Relaxed structures from a DFT study of these cases:
- the Mo-H pair (Mo on Cu's site and interstitial H) in Cu (Fm-3m); 108-site supercell
- Mo on Cu's site in Cu (Fm-3m); 108-site supercell
- interstitial H in Cu (Fm-3m); 108-site supercell

They can include metastable forms, forms that only their symmetry keeps from distorting, and reference structures, such as a clean host or a free molecule. Many lattices were held, and may come from another functional. Learned potentials proposed many of the starting structures, and made any amorphous part.

A supercell with Mo in place of Cu and interstitial H (107 Cu, 1 H and 1 Mo atoms), relaxed in r2SCAN:
109
Lattice="0 0 10.7158 10.7158 0 0 0 10.7158 0" pbc="T T T"
Cu 1.786 1.789 -0.001
Cu 1.786 5.358 0
Cu 5.355 5.358 -0.001
Cu 8.932 5.358 -0.001
Cu 1.786 8.927 -0.001
Cu 1.786 0 1.787
Cu 5.281 0 1.819
H 7.144 0 1.826
Cu 9.006 0 1.819
Cu 0.013 1.802 1.796
Cu 3.559 1.802 1.796
Cu 7.144 1.862 1.819
Cu 1.786 3.58 1.79
Cu 5.342 3.585 1.796
Cu 8.946 3.585 1.796
Cu 0.008 5.358 1.79
Cu 3.564 5.358 1.79
Cu 7.144 5.358 1.787
Cu 1.786 7.136 1.79
Cu 5.342 7.131 1.796
Cu 8.946 7.131 1.796
Cu 0.013 8.914 1.796
Cu 3.559 8.914 1.796
Cu 7.144 8.853 1.819
Cu 0.016 0 3.59
Cu 3.556 0 3.59
Cu 1.786 1.793 3.577
Cu 5.341 1.803 3.599
Cu 8.947 1.803 3.599
Cu 0.009 3.58 3.577
Cu 3.563 3.58 3.577
Cu 7.144 3.588 3.59
Cu 1.786 5.358 3.574
Cu 5.351 5.358 3.577
Cu 8.937 5.358 3.577
Cu 0.009 7.135 3.577
Cu 3.563 7.135 3.577
Cu 7.144 7.128 3.59
Cu 1.786 8.923 3.577
Cu 5.341 8.913 3.599
Cu 8.947 8.913 3.599
Cu 7.144 0 3.654
Cu 1.786 0 5.354
Cu 5.343 0 5.368
Cu 8.945 0 5.368
Cu 0.014 1.798 5.362
Cu 3.558 1.798 5.362
Cu 7.144 1.801 5.368
Cu 1.786 3.58 5.357
Cu 5.346 3.586 5.362
Cu 8.941 3.586 5.362
Cu 0.008 5.358 5.357
Cu 3.564 5.358 5.357
Cu 7.144 5.358 5.354
Cu 1.786 7.136 5.357
Cu 5.346 7.13 5.362
Cu 8.941 7.13 5.362
Cu 0.014 8.918 5.362
Cu 3.558 8.918 5.362
Cu 7.144 8.915 5.368
Cu 0.023 0 7.126
Cu 3.549 0 7.126
Cu 7.144 0 7.142
Cu 1.786 1.794 7.139
Cu 5.342 1.801 7.129
Cu 8.945 1.801 7.129
Cu 0.009 3.581 7.14
Cu 3.563 3.581 7.14
Cu 7.144 3.595 7.126
Cu 1.786 5.358 7.14
Cu 5.349 5.358 7.139
Cu 8.938 5.358 7.139
Cu 0.009 7.135 7.14
Cu 3.563 7.135 7.14
Cu 7.144 7.121 7.126
Cu 1.786 8.921 7.139
Cu 5.342 8.914 7.129
Cu 8.945 8.914 7.129
Cu 1.786 0 8.923
Cu 5.315 0 8.881
Cu 8.973 0 8.881
Cu 0.015 1.799 8.917
Cu 3.557 1.799 8.917
Cu 7.144 1.829 8.881
Cu 1.786 3.58 8.925
Cu 5.345 3.587 8.917
Cu 8.943 3.587 8.917
Cu 0.008 5.358 8.925
Cu 3.564 5.358 8.925
Cu 7.144 5.358 8.923
Cu 1.786 7.135 8.925
Cu 5.345 7.129 8.917
Cu 8.943 7.129 8.917
Cu 0.015 8.917 8.917
Cu 3.557 8.917 8.917
Cu 7.144 8.887 8.881
Cu 0.006 0 10.706
Cu 3.566 0 10.706
Mo 7.144 0 10.668
Cu 5.322 1.822 10.705
Cu 8.966 1.822 10.705
Cu 0.016 3.588 10.714
Cu 3.556 3.588 10.714
Cu 7.144 3.578 10.706
Cu 0.016 7.128 10.714
Cu 3.556 7.128 10.714
Cu 7.144 7.138 10.706
Cu 5.322 8.894 10.705
Cu 8.966 8.894 10.705

A supercell with Mo in place of Cu and interstitial H (107 Cu, 1 H and 1 Mo atoms), relaxed in r2SCAN:
109
Lattice="0 0 10.7158 10.7158 0 0 0 10.7158 0" pbc="T T T"
Cu 1.79 0.004 1.788
Cu 5.324 0.005 1.821
Cu 8.961 0.039 1.817
Cu 0.019 1.8 1.796
Cu 3.561 1.798 1.797
Cu 7.139 1.82 1.821
Cu 1.789 3.579 1.792
Cu 5.346 3.583 1.797
Cu 8.94 3.584 1.797
Cu 0.013 5.353 1.791
Cu 3.565 5.355 1.792
Cu 7.14 5.353 1.788
Cu 1.791 7.131 1.791
Cu 5.344 7.125 1.796
Cu 8.941 7.092 1.797
Cu 0.052 8.919 1.797
Cu 3.56 8.919 1.797
Cu 7.105 8.899 1.817
H 8.97 8.89 1.826
Cu 0.021 0.011 3.593
Cu 3.559 0.001 3.589
Cu 7.135 0.009 3.587
Cu 1.79 1.795 3.58
Cu 5.345 1.799 3.589
Cu 8.94 1.8 3.591
Cu 0.007 3.577 3.579
Cu 3.567 3.577 3.579
Cu 7.142 3.585 3.589
Cu 1.789 5.355 3.578
Cu 5.349 5.354 3.58
Cu 8.935 5.353 3.585
Cu 0.016 7.128 3.588
Cu 3.567 7.137 3.579
Cu 7.133 7.123 3.593
Cu 1.791 8.925 3.585
Cu 5.344 8.92 3.591
Cu 8.941 8.919 3.624
Cu 1.788 0.003 5.36
Cu 5.352 0.002 5.363
Cu 8.932 0.004 5.362
Cu 0.008 1.795 5.362
Cu 3.564 1.793 5.359
Cu 7.142 1.792 5.363
Cu 1.786 3.578 5.358
Cu 5.35 3.58 5.359
Cu 8.936 3.579 5.361
Cu 0.006 5.355 5.361
Cu 3.566 5.358 5.358
Cu 7.141 5.356 5.36
Cu 1.789 7.138 5.361
Cu 5.349 7.136 5.362
Cu 8.935 7.131 5.363
Cu 0.013 8.925 5.363
Cu 3.565 8.924 5.361
Cu 7.14 8.927 5.362
Cu 0.017 0.001 7.131
Cu 3.554 0.002 7.126
Cu 7.142 0.002 7.141
Cu 1.787 1.793 7.136
Cu 5.344 1.799 7.129
Cu 8.941 1.798 7.133
Cu 0.007 3.577 7.138
Cu 3.565 3.579 7.137
Cu 7.142 3.59 7.126
Cu 1.786 5.358 7.138
Cu 5.35 5.357 7.136
Cu 8.936 5.355 7.137
Cu 0.007 7.137 7.139
Cu 3.567 7.137 7.138
Cu 7.142 7.127 7.131
Cu 1.789 8.924 7.137
Cu 5.346 8.919 7.133
Cu 8.94 8.919 7.132
Cu 1.791 0.002 8.924
Cu 5.314 0.003 8.886
Cu 8.964 0.005 8.896
Cu 0.017 1.799 8.917
Cu 3.557 1.799 8.916
Cu 7.14 1.83 8.886
Cu 1.787 3.58 8.922
Cu 5.344 3.586 8.916
Cu 8.941 3.583 8.918
Cu 0.008 5.354 8.921
Cu 3.564 5.357 8.922
Cu 7.142 5.353 8.924
Cu 1.79 7.136 8.921
Cu 5.345 7.127 8.917
Cu 8.94 7.125 8.916
Cu 0.019 8.92 8.916
Cu 3.561 8.919 8.918
Cu 7.139 8.895 8.896
Cu 0.015 0.009 10.707
Cu 3.569 0.002 10.714
Mo 7.114 0.03 10.686
Cu 1.791 1.792 10.714
Cu 5.314 1.83 10.712
Cu 8.964 1.82 10.711
Cu 0.017 3.585 10.714
Cu 3.554 3.59 10.714
Cu 7.142 3.575 10.714
Cu 1.788 5.356 10.713
Cu 5.352 5.353 10.714
Cu 8.932 5.353 10.712
Cu 0.021 7.123 10.705
Cu 3.559 7.127 10.714
Cu 7.135 7.129 10.707
Cu 1.79 8.927 10.712
Cu 5.324 8.895 10.711
Cu 8.961 8.899 10.677

A supercell with Mo in place of Cu and interstitial H (107 Cu, 1 H and 1 Mo atoms), relaxed in r2SCAN:
109
Lattice="0 0 10.7158 10.7158 0 0 0 10.7158 0" pbc="T T T"
Cu 0 0 0.008
Cu 3.573 0 0.038
Mo 7.156 0 0.012
Cu 1.775 1.797 0.011
Cu 5.338 1.827 0.011
Cu 8.965 1.823 0.002
Cu 0.011 3.591 0.002
Cu 3.558 3.587 0.005
Cu 7.147 3.582 0.002
Cu 1.784 5.358 0.001
Cu 5.355 5.358 0.001
Cu 8.932 5.358 0
Cu 0.011 7.125 0.002
Cu 3.558 7.129 0.005
Cu 7.147 7.134 0.002
Cu 1.775 8.919 0.011
Cu 5.338 8.889 0.011
Cu 8.965 8.893 0.002
Cu 1.78 0 1.792
Cu 5.333 0 1.823
Cu 8.967 0 1.827
Cu 0.008 1.801 1.801
Cu 3.56 1.802 1.799
Cu 7.148 1.823 1.822
Cu 1.783 3.582 1.795
Cu 5.35 3.588 1.799
Cu 8.939 3.587 1.797
Cu 0.004 5.358 1.793
Cu 3.564 5.358 1.793
Cu 7.143 5.358 1.79
Cu 1.783 7.134 1.795
Cu 5.35 7.128 1.799
Cu 8.939 7.129 1.797
Cu 0.008 8.915 1.801
Cu 3.56 8.914 1.799
Cu 7.148 8.893 1.822
Cu 0.017 0 3.59
Cu 3.558 0 3.59
Cu 7.148 0 3.578
Cu 1.784 1.793 3.579
Cu 5.349 1.798 3.583
Cu 8.941 1.799 3.583
Cu 0.003 3.58 3.577
Cu 3.565 3.579 3.578
Cu 7.144 3.589 3.586
Cu 1.784 5.358 3.577
Cu 5.35 5.358 3.578
Cu 8.934 5.358 3.578
Cu 0.003 7.136 3.577
Cu 3.565 7.137 3.578
Cu 7.144 7.127 3.586
Cu 1.784 8.923 3.579
Cu 5.349 8.918 3.583
Cu 8.941 8.917 3.583
Cu 1.782 0 5.36
Cu 5.363 0 5.354
Cu 8.936 0 5.354
Cu 0.002 1.795 5.354
Cu 3.565 1.797 5.357
Cu 7.148 1.792 5.352
Cu 1.782 3.58 5.355
Cu 5.354 3.582 5.353
Cu 8.934 3.581 5.356
Cu 0.002 5.358 5.357
Cu 3.565 5.358 5.357
Cu 7.143 5.358 5.356
Cu 1.782 7.136 5.355
Cu 5.354 7.134 5.353
Cu 8.934 7.135 5.356
Cu 0.002 8.921 5.354
Cu 3.565 8.918 5.357
Cu 7.148 8.923 5.352
Cu 0.012 0 7.124
Cu 3.563 0 7.094
Cu 7.151 0 7.129
Cu 1.774 1.802 7.128
Cu 5.362 1.807 7.121
Cu 8.939 1.798 7.129
Cu 0 3.581 7.136
Cu 3.566 3.579 7.134
Cu 7.147 3.589 7.127
Cu 1.783 5.358 7.137
Cu 5.353 5.358 7.135
Cu 8.934 5.358 7.136
Cu 0 7.134 7.136
Cu 3.566 7.137 7.134
Cu 7.147 7.126 7.127
Cu 1.774 8.914 7.128
Cu 5.362 8.909 7.121
Cu 8.939 8.918 7.129
Cu 1.74 0 8.931
H 3.549 0 8.906
Cu 5.371 0 8.894
Cu 8.965 0 8.897
Cu 0.007 1.804 8.919
Cu 3.562 1.835 8.921
Cu 7.149 1.822 8.897
Cu 1.78 3.581 8.924
Cu 5.353 3.586 8.92
Cu 8.939 3.587 8.919
Cu 0.004 5.358 8.923
Cu 3.565 5.358 8.924
Cu 7.144 5.358 8.926
Cu 1.78 7.135 8.924
Cu 5.353 7.13 8.92
Cu 8.939 7.129 8.919
Cu 0.007 8.912 8.919
Cu 3.562 8.881 8.921
Cu 7.149 8.894 8.897

A supercell with Mo in place of Cu and interstitial H (107 Cu, 1 H and 1 Mo atoms), relaxed in r2SCAN:
109
Lattice="0 0 10.7158 10.7158 0 0 0 10.7158 0" pbc="T T T"
Cu 0.026 3.598 -0.001
H 8.157 1.013 1.013
Cu 0.026 1.8 1.8
Cu 3.562 1.797 1.797
Cu 1.792 3.582 1.793
Cu 5.326 3.607 1.797
Cu 8.944 3.597 1.8
Cu 0.011 5.364 1.793
Cu 3.562 5.364 1.792
Cu 7.142 5.36 1.789
Cu 1.792 7.134 1.792
Cu 5.345 7.13 1.797
Cu 8.941 7.134 1.797
Cu 0.035 8.898 1.797
Cu 3.558 8.916 1.797
Cu 7.138 8.889 1.822
Cu 1.788 10.714 1.789
Cu 5.317 10.709 1.822
Cu 7.051 1.877 1.877
Cu 9.021 10.623 1.877
Cu 0.026 -0.001 3.598
Cu 1.792 1.793 3.582
Cu 5.326 1.797 3.607
Cu 8.944 1.8 3.597
Cu 0.005 3.577 3.577
Cu 3.563 3.582 3.582
Cu 7.143 3.598 3.598
Cu 1.785 5.357 3.578
Cu 5.349 5.363 3.583
Cu 8.937 5.364 3.582
Cu 0.01 7.135 3.582
Cu 3.566 7.138 3.579
Cu 7.141 7.126 3.589
Cu 1.791 8.921 3.583
Cu 5.345 8.917 3.587
Cu 8.941 8.898 3.607
Cu 3.554 10.713 3.589
Cu 7.138 10.71 3.588
Cu 0.011 1.793 5.364
Cu 3.562 1.792 5.364
Cu 7.142 1.789 5.36
Cu 1.785 3.578 5.357
Cu 5.349 3.583 5.363
Cu 8.937 3.582 5.364
Cu 0.006 5.357 5.357
Cu 3.564 5.358 5.358
Cu 7.143 5.359 5.359
Cu 1.786 7.136 5.358
Cu 5.348 7.136 5.359
Cu 8.936 7.134 5.364
Cu 0.012 8.921 5.363
Cu 3.564 8.92 5.359
Cu 7.14 8.922 5.363
Cu 1.787 10.715 5.359
Cu 5.35 10.712 5.363
Cu 8.933 10.714 5.36
Cu 1.792 1.792 7.134
Cu 5.345 1.797 7.13
Cu 8.941 1.797 7.134
Cu 0.01 3.582 7.135
Cu 3.566 3.579 7.138
Cu 7.141 3.589 7.126
Cu 1.786 5.358 7.136
Cu 5.348 5.359 7.136
Cu 8.936 5.364 7.134
Cu 0.007 7.138 7.138
Cu 3.563 7.135 7.135
Cu 7.142 7.124 7.124
Cu 1.787 8.92 7.136
Cu 5.343 8.915 7.131
Cu 8.941 8.916 7.13
Cu 0.017 10.713 7.126
Cu 3.552 10.713 7.124
Cu 7.141 10.713 7.141
Cu 0.035 1.797 8.898
Cu 3.558 1.797 8.916
Cu 7.138 1.822 8.889
Cu 1.791 3.583 8.921
Cu 5.345 3.587 8.917
Cu 8.941 3.607 8.898
Cu 0.012 5.363 8.921
Cu 3.564 5.359 8.92
Cu 7.14 5.363 8.922
Cu 1.787 7.136 8.92
Cu 5.343 7.131 8.915
Cu 8.941 7.13 8.916
Cu 0.015 8.917 8.917
Cu 3.559 8.915 8.915
Cu 7.141 8.881 8.881
Cu 1.791 10.712 8.922
Cu 5.31 10.713 8.881
Cu 8.966 10.709 8.889
Cu 9.021 1.877 10.623
Cu 1.788 1.789 10.714
Cu 5.317 1.822 10.709
Cu 3.554 3.589 10.713
Cu 7.138 3.588 10.71
Cu 1.787 5.359 10.715
Cu 5.35 5.363 10.712
Cu 8.933 5.36 10.714
Cu 0.017 7.126 10.713
Cu 3.552 7.124 10.713
Cu 7.141 7.141 10.713
Cu 1.791 8.922 10.712
Cu 5.31 8.881 10.713
Cu 8.966 8.889 10.709
Cu 0.016 10.71 10.71
Cu 3.569 10.713 10.713
Mo 7.117 10.689 10.689
